Relaxed surfaces of SrBa3P4Li4 (P-3m1)

Miller indices refer to the conventional cell with roughly a = 4.5 Å, c = 17.0 Å. A slab's termination, or an adsorbate's site, needn't be the most stable one. Unless it was free, the lattice is the bulk crystal's, which may come from another functional.

A (0001) slab (6 Ba, 8 Li, 8 P and 2 Sr atoms), relaxed in r2SCAN:
24
Lattice="4.4821 0 0 0 7.7632 0 0 0 32.8884" pbc="T T F"
Ba 0 0.253 8.38
Li 0 4.874 9.651
P 2.241 6.575 9.906
Li 2.241 1.476 10.356
P 0 2.508 10.457
Ba 2.241 4.042 12.258
Ba 0 7.662 12.402
Li 0 2.602 14.348
P 2.241 1.285 14.431
P 0 5.165 14.602
Li 2.241 6.452 14.832
Sr 2.241 3.755 16.413
Sr 0 0.126 16.476
Li 0 5.193 18.056
P 2.241 6.48 18.286
Li 2.241 1.28 18.54
P 0 2.597 18.458
Ba 2.241 3.983 20.486
Ba 0 7.603 20.63
P 2.241 1.373 22.431
Li 0 2.406 22.533
P 0 5.07 22.982
Li 2.241 6.771 23.237
Ba 2.241 3.629 24.508

A (0001) slab (3 Ba, 4 Li, 4 P and 1 Sr atoms), relaxed in r2SCAN with the first 4 atoms held:
12
Lattice="4.4821 0 0 -2.241 3.8816 0 0 0 30.6871" pbc="T T F"
Ba 0 0 14.011
P 2.241 1.294 16.206
Li 0 2.588 16.208
Ba 0 0 18.399
Li 0 2.588 7.541
P 2.241 1.294 8.333
Sr 0 0 9.872
Li 2.241 1.294 11.602
P 0 2.588 12.017
Li 2.241 1.294 20.642
P 0 2.588 20.81
Ba 0 0 22.837

A (10-13) slab (24 Ba, 32 Li, 32 P and 8 Sr atoms), relaxed in r2SCAN:
96
Lattice="8.9641 0 0 2.241 20.6788 0 0 0 28.6305" pbc="T T F"
Li 4.6 18.265 8.082
Li 8.846 18.256 8.078
Sr 11.202 20.66 8.217
Ba 4.488 14.936 8.577
Ba 8.958 14.93 8.578
P 2.241 17.766 8.832
P 2.241 12.691 8.9
P 6.722 12.701 8.934
P 6.723 17.68 9.02
Li 4.48 6.367 9.502
Li 8.964 6.491 9.483
Li 6.723 20.346 9.473
Li 4.48 11.947 9.643
Li 8.965 11.931 9.63
Ba 2.253 9.549 9.667
Ba 6.71 9.542 9.69
P 2.145 0.916 10.013
P 6.821 0.92 10.019
Ba 4.483 3.116 10.141
Ba 8.968 3.396 10.263
P 2.234 6.121 10.362
P 6.728 6.109 10.354
Li 6.724 16.078 10.996
Li 2.241 16.186 10.966
Li 8.965 0.048 11.187
Sr 4.568 18.486 11.194
Sr 8.879 18.487 11.191
P 8.965 10.246 11.792
P 4.48 10.261 11.809
Ba 6.727 12.95 12.031
Ba 2.236 12.986 11.998
P 4.479 15.469 12.11
P 8.967 15.475 12.114
Li 2.269 4.519 12.447
Li 6.696 4.509 12.438
Ba 4.491 7.091 12.748
Ba 8.955 7.094 12.769
Li 2.24 9.621 12.973
Li 6.723 9.662 13.049
Ba 6.626 1.147 13.328
Ba 2.339 1.151 13.328
P 2.241 19.404 13.304
P 6.724 19.335 13.382
P 4.482 3.775 13.498
P 8.965 3.78 13.499
Li 4.474 14.075 14.278
Li 8.972 14.087 14.286
Sr 2.244 16.311 14.298
Sr 6.72 16.304 14.333
Li 8.957 18.527 14.344
Li 4.49 18.54 14.353
P 2.241 8.161 15.132
P 6.722 8.156 15.131
P 2.24 13.28 15.249
Ba 4.384 10.785 15.303
Ba 9.062 10.788 15.303
P 6.723 13.21 15.326
Li 8.965 2.273 15.581
Li 4.483 2.314 15.658
Ba 2.232 4.844 15.882
Ba 6.732 4.841 15.861
Li 4.454 7.417 16.184
Li 8.991 7.427 16.192
P 4.485 17.145 16.52
P 8.961 17.14 16.517
Ba 6.728 19.628 16.633
Ba 2.237 19.665 16.6
P 2.243 1.674 16.821
P 6.722 1.69 16.838
Li 6.722 11.888 17.443
Sr 4.396 14.128 17.437
Sr 9.049 14.127 17.44
Li 2.241 16.536 17.634
Li 6.724 16.429 17.664
P 4.489 5.815 18.268
P 8.96 5.827 18.276
Ba 6.719 8.539 18.368
Ba 2.24 8.819 18.49
P 4.578 11.019 18.617
P 8.867 11.015 18.611
Ba 8.977 2.393 18.94
Li 6.722 0.004 19.001
Ba 4.47 2.387 18.964
Li 4.484 20.667 18.987
Li 6.724 5.445 19.148
Li 2.243 5.568 19.129
Li 2.241 12.269 19.157
P 2.241 14.934 19.61
P 2.242 19.913 19.697
P 6.723 19.923 19.73
P 6.724 14.848 19.799
Ba 4.476 17.679 20.054
Ba 8.97 17.684 20.053
Sr 6.726 11.954 20.413
Li 4.364 14.349 20.549
Li 9.082 14.359 20.553

A (10-12) slab (18 Ba, 24 Li, 24 P and 6 Sr atoms), relaxed in r2SCAN with the first 28 atoms held:
72
Lattice="8.9641 0 0 0 18.7691 0 0 0 26.402" pbc="T T F"
Ba 0 7.779 11.434
Ba 4.482 7.779 11.434
Sr 2.241 17.164 11.434
Sr 6.723 17.164 11.434
Li 2.241 5.249 11.706
Li 6.723 5.249 11.706
Li 0 14.918 11.835
Li 4.482 14.918 11.835
P 0 4.712 12.883
P 4.482 4.712 12.883
P 2.241 14.313 12.981
P 6.723 14.313 12.981
Ba 2.241 2.179 13.153
Ba 6.723 2.179 13.153
Ba 0 11.774 13.249
Ba 4.482 11.774 13.249
P 0 18.408 13.421
P 4.482 18.408 13.421
P 2.241 9.24 13.519
P 6.723 9.24 13.519
Li 2.241 17.804 14.567
Li 6.723 17.804 14.567
Li 0 8.704 14.696
Li 4.482 8.704 14.696
Ba 2.241 6.174 14.968
Ba 6.723 6.174 14.968
Sr 0 15.558 14.968
Sr 4.482 15.558 14.968
Sr 8.953 0.062 8.215
Ba 2.258 9.629 8.211
Li 8.723 6.812 8.317
Li 4.531 6.606 8.359
Li 6.59 16.43 8.44
Li 2.402 16.531 8.429
P 2.17 6.58 9.224
P 0.006 16.021 9.293
P 6.664 6.136 9.398
P 4.484 15.972 9.511
Li 4.492 18.759 9.606
Ba 4.557 3.477 9.67
Ba 0.009 3.809 9.651
Ba 6.711 13.292 9.709
Ba 2.243 13.446 9.749
P 2.145 1.229 9.813
P 6.84 1.238 9.843
P 0.114 10.959 10.044
P 4.367 10.979 10.05
Li 6.719 10.195 10.749
Li 0.011 0.694 11.144
Li 2.243 10.398 11.295
Li 4.475 3.549 15.101
Li 2.246 13.25 15.258
Li 0.001 3.769 15.667
P 6.618 2.976 16.344
P 2.344 2.995 16.367
Ba 4.482 0.497 16.613
P 0.122 12.709 16.561
P 4.38 12.712 16.584
Ba 8.952 0.683 16.742
Ba 6.798 10.469 16.714
Ba 2.249 10.137 16.77
Li 6.734 13.956 16.8
P 6.74 16.751 16.89
P 8.905 7.813 17.003
P 2.238 16.706 17.109
P 4.408 7.367 17.179
Li 6.77 7.343 18.044
Li 4.649 16.223 17.979
Li 8.834 16.291 17.968
Li 1.995 7.121 18.084
Ba 4.503 4.31 18.188
Sr 2.234 13.897 18.181

A (01-14) slab (12 Ba, 16 Li, 16 P and 4 Sr atoms), relaxed in r2SCAN:
48
Lattice="4.4821 0 0 0 23.0885 0 0 0 25.7226" pbc="T T F"
Li 2.241 12.396 8.071
Li 2.241 0.689 8.154
Ba 2.241 3.945 8.264
P 0 6.121 8.412
Sr 2.241 15.502 8.439
Ba 0 9.385 8.623
P 0 17.492 8.6
Ba 0 20.714 8.737
P 0 12.847 8.891
P 0 1.062 8.963
Li 2.241 7.011 9.049
Li 2.241 18.334 9.323
Li 0 14.949 10.585
Li 0 3.091 10.718
P 2.241 8.965 10.809
P 2.241 20.291 10.98
Ba 2.241 12.325 11.409
Ba 2.241 0.575 11.477
Ba 0 6.299 11.51
Sr 0 17.856 11.563
P 2.241 3.848 11.845
P 2.241 15.56 11.819
Li 0 9.844 11.854
Li 0 21.172 11.984
Li 2.241 17.175 13.739
Li 2.241 5.414 13.869
P 0 11.41 13.878
P 0 22.786 13.904
Ba 2.241 8.959 14.213
Ba 0 14.683 14.245
Sr 2.241 20.49 14.16
Ba 0 2.933 14.313
P 0 18.056 14.742
P 0 6.292 14.914
Li 2.241 12.167 15.005
Li 2.241 0.309 15.138
Li 0 20.012 16.4
Li 0 8.247 16.674
P 2.241 2.411 16.832
P 2.241 14.196 16.759
Ba 2.241 17.632 16.985
Ba 2.241 5.873 17.1
P 2.241 20.854 17.123
P 2.241 9.137 17.311
Sr 0 22.844 17.284
Ba 0 11.313 17.458
Li 0 14.568 17.569
Li 0 2.862 17.652

A (10-14) slab (12 Ba, 16 Li, 16 P and 4 Sr atoms), relaxed in r2SCAN:
48
Lattice="4.4821 0 0 0 23.0885 0 0 0 25.6197" pbc="T T F"
Li 0 6.028 8.071
Ba 0 2.758 8.204
P 2.241 12.384 8.348
Ba 0 14.582 8.26
Li 0 17.86 8.331
P 2.241 0.57 8.36
Ba 2.241 9.095 8.566
Sr 2.241 20.553 8.818
P 2.241 5.663 8.881
Li 0 11.486 8.946
Li 0 22.784 8.976
P 2.241 17.4 9.07
Li 2.241 3.691 10.66
Li 2.241 15.432 10.749
P 0 9.54 10.75
P 0 20.924 10.819
Ba 0 6.204 11.375
Ba 2.241 12.179 11.438
Ba 2.241 0.48 11.468
Sr 0 17.756 11.482
P 0 2.939 11.789
Li 2.241 8.661 11.802
P 0 14.662 11.833
Li 2.241 19.998 11.81
Li 0 1.376 13.817
P 2.241 7.099 13.831
Li 0 13.127 13.81
P 2.241 18.464 13.787
Sr 2.241 15.37 14.138
Ba 2.241 3.834 14.245
Ba 0 9.557 14.152
Ba 0 20.947 14.182
P 2.241 12.202 14.801
P 2.241 0.497 14.87
Li 0 17.694 14.871
Li 0 6.346 14.959
P 0 15.726 16.55
Li 2.241 10.342 16.644
P 0 4.374 16.738
Li 2.241 21.64 16.674
Sr 0 12.573 16.802
Ba 0 0.942 17.054
P 0 9.467 17.26
Li 2.241 15.266 17.289
P 0 20.741 17.272
Ba 2.241 7.28 17.416
Ba 2.241 18.544 17.359
Li 2.241 4.01 17.549

A (11-28) slab (21 Ba, 28 Li, 28 P and 7 Sr atoms), relaxed in r2SCAN:
84
Lattice="7.7632 0 0 0 24.7676 0 0 0 25.4501" pbc="T T F"
Ba 7.606 2.896 8.083
Ba 0.157 9.236 8.124
Ba 7.446 15.803 8.126
Li 6.537 5.815 8.246
Sr 0.251 21.557 8.15
Li 1.296 24.353 8.216
P 6.701 24.623 8.247
P 1.114 6.233 8.335
Li 1.179 12.208 8.316
P 6.618 12.65 8.459
P 1.118 18.717 8.592
Li 6.543 18.944 9.153
Li 5.143 22.827 9.232
Li 2.616 4.402 9.38
Li 5.154 10.756 9.442
Ba 4.041 1.185 9.611
Ba 3.767 7.52 9.633
Li 2.601 16.929 9.608
P 2.597 22.867 9.633
P 5.183 4.358 9.652
P 2.568 10.672 9.672
Ba 3.931 13.79 9.71
Sr 3.662 19.843 9.697
P 5.158 17.016 9.914
P 6.384 21.078 10.785
Li 1.19 20.949 10.919
P 1.336 2.663 10.983
P 6.431 8.993 11.039
Li 6.518 2.658 11.131
Li 1.263 8.941 11.135
Li 6.459 15.139 11.088
Ba 7.745 5.862 11.249
P 1.312 15.246 11.167
Ba 0.011 24.274 11.206
Ba 0.028 12.145 11.323
Sr 0.142 18.087 11.449
Li 5.199 19.465 12.433
Li 2.587 1.1 12.692
P 5.162 1.118 12.708
Ba 3.882 4.273 12.725
P 2.601 7.428 12.742
Sr 3.882 16.657 12.725
P 2.606 19.646 12.689
Ba 3.866 22.704 12.676
Li 5.176 7.446 12.758
Ba 3.898 10.609 12.774
P 5.157 13.668 12.761
Li 2.564 13.848 13.017
Sr 7.621 15.226 14.001
Ba 7.735 21.169 14.127
Ba 0.018 2.684 14.202
Ba 7.752 9.039 14.245
Li 1.245 5.888 14.319
P 6.451 18.068 14.283
Li 6.501 24.372 14.315
Li 1.304 18.174 14.362
P 1.332 24.321 14.411
P 6.427 5.882 14.467
Li 6.573 12.365 14.531
P 1.379 12.235 14.665
P 2.605 16.297 15.536
Ba 3.832 19.524 15.74
Ba 3.996 1.026 15.817
P 2.58 4.188 15.798
Ba 3.722 7.361 15.839
P 5.167 10.446 15.818
Sr 4.101 13.47 15.753
Li 5.162 16.385 15.842
P 5.195 22.641 15.778
Li 2.61 22.558 16.008
Li 5.147 4.143 16.07
Li 2.62 10.487 16.218
Li 1.221 14.369 16.297
P 6.645 14.596 16.858
P 1.145 20.664 16.991
P 6.649 2.313 17.115
Li 6.584 21.105 17.134
Li 1.227 2.73 17.204
P 1.063 8.691 17.203
Li 6.467 8.961 17.234
Sr 7.512 11.757 17.3
Ba 0.317 17.51 17.324
Ba 7.606 24.077 17.326
Ba 0.157 5.649 17.367
